Relaxed structures from a DFT study of one Mn atom on free-standing monolayer 1T-PtSe2 with two Se vacancies, one in each face and as close as they can be

They can include metastable forms and reference structures, such as a clean host or a free molecule. Learned potentials proposed many of the starting structures, and made any amorphous part.

A slab (MnPt16Se30, net moment 3 μB), relaxed in r2SCAN+rVV10:
47
Lattice="14.737 0 0 -7.3685 12.7626 0 0 0 17" pbc="T T F"
Se 0.841 2.451 6.937
Se 4.676 2.699 6.992
Se 2.733 5.766 6.997
Se -2.778 9.047 6.968
Se 0.907 9.035 6.957
Se 4.646 9.092 6.994
Se 8.243 9.176 7.044
Se -0.923 12.245 6.997
Se 2.8 12.248 7.006
Se -4.657 12.25 6.959
Se 12.089 2.593 7.149
Se 8.309 2.677 7.054
Se -0.934 5.808 7.056
Se 10.16 5.809 7.06
Se 6.441 5.868 7.067
Pt 13.774 0.916 7.914
Pt 2.74 1.535 8.278
Pt -0.937 7.982 8.305
Pt 2.76 7.966 8.272
Pt 10.101 8.024 8.301
Pt -2.803 11.18 8.276
Pt 0.93 11.166 8.299
Pt -6.502 11.377 8.31
Pt 6.443 1.593 8.354
Pt 10.158 1.594 8.372
Pt -2.739 4.767 8.445
Pt 0.888 4.765 8.377
Pt 4.596 4.772 8.365
Pt 8.291 4.8 8.385
Pt 6.463 8.053 8.366
Pt 4.592 11.175 8.385
Mn 0.473 2.138 9.541
Se 4.552 0.522 9.625
Se 12.07 0.505 9.595
Se 0.929 6.927 9.612
Se 4.595 6.938 9.642
Se -2.807 6.984 9.648
Se -4.621 10.149 9.624
Se -0.934 10.102 9.626
Se 2.727 10.054 9.61
Se 6.485 10.245 9.644
Se 8.296 0.511 9.659
Se 2.724 3.638 9.722
Se 6.442 3.724 9.696
Se 10.125 3.71 9.723
Se 8.296 6.961 9.68
Se -0.9 4.14 10.063

A slab (MnPt16Se30, net moment 1 μB), relaxed in r2SCAN+rVV10:
47
Lattice="14.737 0 0 -7.3685 12.7626 0 0 0 17" pbc="T T F"
Se 1.186 2.831 6.906
Se 11.714 2.835 6.987
Se 4.67 2.702 7.241
Se -0.932 5.928 7.176
Se 2.791 5.898 7.215
Se 10.085 5.896 7.242
Se 0.931 9.091 7.248
Se 8.257 2.679 7.282
Se 6.455 5.893 7.281
Se -2.782 9.077 7.262
Se -4.734 12.198 7.326
Se 2.851 12.229 7.345
Se -0.94 12.269 7.281
Se 8.283 9.08 7.369
Se 4.654 9.153 7.372
Mn -0.896 2.434 8.046
Pt 2.735 1.621 8.453
Pt -2.774 4.844 8.516
Pt 0.925 4.833 8.479
Pt 6.421 1.617 8.625
Pt 10.162 1.635 8.579
Pt 4.594 4.801 8.575
Pt 8.28 4.81 8.602
Pt -4.601 7.992 8.616
Pt -0.919 8.02 8.558
Pt 2.768 8.006 8.581
Pt -2.798 11.192 8.597
Pt 0.928 11.199 8.598
Pt 13.985 0.183 8.747
Pt 6.457 8.013 8.668
Pt 8.31 11.103 8.774
Pt 4.568 11.174 8.837
Se 2.708 3.708 9.825
Se 4.482 0.57 9.894
Se 8.321 0.565 9.928
Se 6.429 3.752 9.937
Se 10.157 3.767 9.885
Se -0.914 3.885 9.926
Se -2.729 6.925 9.896
Se 0.907 6.922 9.867
Se 4.586 6.917 9.922
Se -0.922 10.129 9.915
Se 11.991 0.604 9.994
Se 8.304 6.915 9.963
Se -4.492 10.06 10.013
Se 2.658 10.06 9.98
Se 6.451 10.098 10.094

A slab (MnPt16Se30, net moment 3 μB), relaxed in r2SCAN+rVV10:
47
Lattice="14.737 0 0 -7.3685 12.7626 0 0 0 17" pbc="T T F"
Se 11.595 2.847 6.937
Se -0.913 5.847 7.277
Se 2.771 5.831 7.342
Se 0.916 9.043 7.305
Se -2.814 9.057 7.32
Se 2.851 12.22 7.278
Se 0.89 2.558 7.405
Se 4.66 2.663 7.39
Se 8.266 2.658 7.387
Se 6.448 5.857 7.374
Se 10.085 5.921 7.352
Se 4.634 9.08 7.374
Se 8.25 9.074 7.376
Se -0.944 12.249 7.358
Se -4.75 12.266 7.355
Mn 12.641 0.658 7.458
Pt 2.757 1.607 8.616
Pt 10.16 1.611 8.623
Pt 0.902 4.76 8.628
Pt 11.97 4.754 8.554
Pt -0.94 7.979 8.616
Pt 2.761 7.977 8.646
Pt -2.843 11.189 8.635
Pt 0.932 11.166 8.635
Pt 6.452 1.59 8.727
Pt 4.595 4.774 8.701
Pt 8.286 4.801 8.694
Pt 6.45 8.016 8.723
Pt 10.099 8.025 8.698
Pt 4.662 11.155 8.723
Pt 8.132 11.318 8.689
Pt -0.319 1.288 9.087
Se -0.93 3.587 9.849
Se 10.167 3.711 9.943
Se -2.75 6.867 9.94
Se 0.889 6.902 9.946
Se -0.938 10.115 9.934
Se 4.534 0.519 10.007
Se 8.371 0.514 10.002
Se 2.723 3.696 9.995
Se 6.452 3.73 10.043
Se 4.588 6.92 10.002
Se 8.284 6.927 10.032
Se 2.688 10.06 10.007
Se -4.705 10.209 9.957
Se 6.451 10.157 10.04
Se 12.185 0.496 10.063

A slab (MnPt16Se30, net moment 1 μB), relaxed in r2SCAN+rVV10:
47
Lattice="14.737 0 0 -7.3685 12.7626 0 0 0 17" pbc="T T F"
Se 4.747 2.704 7.114
Se 0.954 9.022 7.145
Se 0.893 2.544 7.185
Se 8.324 2.633 7.215
Se 11.927 2.639 7.154
Se -0.908 5.808 7.151
Se 2.787 5.819 7.181
Se 6.475 5.837 7.215
Se 10.151 5.824 7.205
Se -2.76 9.016 7.15
Se 8.281 8.955 7.154
Se 4.671 9.08 7.218
Se -4.685 12.208 7.185
Se -0.902 12.211 7.181
Se 2.863 12.213 7.218
Pt 2.785 1.57 8.459
Pt 6.47 1.571 8.519
Pt -2.737 4.745 8.506
Pt 0.927 4.728 8.473
Pt 4.628 4.762 8.518
Pt 8.315 4.764 8.532
Pt -4.596 7.965 8.506
Pt -0.901 7.951 8.462
Pt 2.798 7.968 8.487
Pt 6.474 7.969 8.55
Pt -2.777 11.145 8.473
Pt 0.963 11.146 8.488
Pt 13.825 1.518 8.558
Pt 10.17 1.566 8.55
Pt 4.666 11.165 8.6
Pt 8.26 11.16 8.557
Mn 0.983 0.531 9.778
Se 4.586 0.501 9.813
Se -0.891 3.68 9.806
Se 2.759 3.665 9.813
Se -2.723 6.9 9.821
Se 0.93 6.884 9.794
Se -4.594 10.096 9.805
Se -0.909 10.07 9.794
Se 2.749 10.058 9.834
Se 8.312 0.489 9.851
Se 12.034 0.501 9.886
Se 6.466 3.696 9.851
Se 10.162 3.701 9.86
Se 4.612 6.899 9.851
Se 8.318 6.895 9.86
Se 6.484 10.117 9.886

A slab (MnPt16Se30, net moment 1 μB), relaxed in r2SCAN+rVV10:
47
Lattice="14.737 0 0 -7.3685 12.7626 0 0 0 17" pbc="T T F"
Se 11.92 2.738 7.087
Se -0.913 5.887 7.145
Se -2.75 9.089 7.132
Se 0.947 9.097 7.133
Se -0.897 12.295 7.15
Se 0.867 2.59 7.173
Se 4.657 2.73 7.157
Se 8.313 2.72 7.183
Se 2.761 5.861 7.154
Se 6.459 5.919 7.185
Se 10.129 5.897 7.162
Se 8.286 9.122 7.201
Se 4.661 9.167 7.197
Se -4.652 12.283 7.151
Se 2.849 12.304 7.19
Pt 6.467 12.476 7.24
Pt 2.756 1.617 8.43
Pt -2.759 11.222 8.449
Pt 6.454 1.645 8.501
Pt 10.174 1.661 8.515
Mn -1.008 1.751 8.53
Pt -2.755 4.837 8.48
Pt 0.907 4.796 8.473
Pt 4.601 4.818 8.501
Pt 8.295 4.846 8.509
Pt -4.596 8.039 8.475
Pt -0.901 8.029 8.459
Pt 2.79 8.025 8.453
Pt 6.475 8.07 8.525
Pt -6.419 11.248 8.516
Pt 0.959 11.226 8.467
Pt 4.645 11.262 8.577
Se 4.565 0.577 9.781
Se 8.318 0.583 9.812
Se 2.736 3.707 9.794
Se 6.452 3.773 9.836
Se 10.145 3.79 9.827
Se -2.747 6.975 9.788
Se 0.943 6.952 9.769
Se 4.615 6.967 9.804
Se 8.312 6.978 9.834
Se 2.752 10.125 9.817
Se -4.572 10.172 9.8
Se -0.9 10.158 9.778
Se 12.001 0.601 9.913
Se -0.929 3.821 9.886
Se 6.5 10.225 9.863

A slab (MnPt16Se30, net moment 1 μB), relaxed in r2SCAN+rVV10:
47
Lattice="14.737 0 0 -7.3685 12.7626 0 0 0 17" pbc="T T F"
Se 0.846 2.67 7.086
Se 11.89 2.715 7.115
Se -4.739 12.245 7.137
Se 4.59 2.678 7.184
Se 8.243 2.659 7.232
Se 2.703 5.85 7.188
Se -0.989 5.871 7.174
Se 6.387 5.858 7.223
Se 10.068 5.865 7.213
Se 8.211 9.044 7.2
Se -2.833 9.053 7.167
Se 0.873 9.06 7.165
Se 4.584 9.097 7.219
Se -0.975 12.249 7.197
Se 2.788 12.247 7.208
Pt 2.659 1.608 8.423
Pt 6.39 1.596 8.548
Pt 10.128 1.612 8.529
Mn 13.722 1.748 8.47
Pt 0.841 4.781 8.486
Pt 4.533 4.781 8.534
Pt 8.232 4.793 8.542
Pt 11.924 4.804 8.521
Pt -0.978 8.001 8.492
Pt 2.715 7.995 8.5
Pt 10.071 7.999 8.526
Pt -2.861 11.189 8.475
Pt 0.893 11.186 8.5
Pt 8.204 11.182 8.484
Pt 6.396 7.999 8.552
Pt 4.588 11.183 8.571
Se 4.465 0.547 9.804
Se 8.278 0.539 9.847
Se 12.059 0.543 9.828
Pt 0.698 0.635 9.759
Se 2.655 3.684 9.81
Se -2.805 6.939 9.838
Se 0.854 6.922 9.817
Se -4.678 10.147 9.799
Se -0.989 10.128 9.815
Se 2.673 10.093 9.844
Se 6.424 10.169 9.849
Se 6.383 3.728 9.868
Se 10.093 3.734 9.857
Se -0.964 3.808 9.914
Se 4.536 6.923 9.851
Se 8.238 6.926 9.868
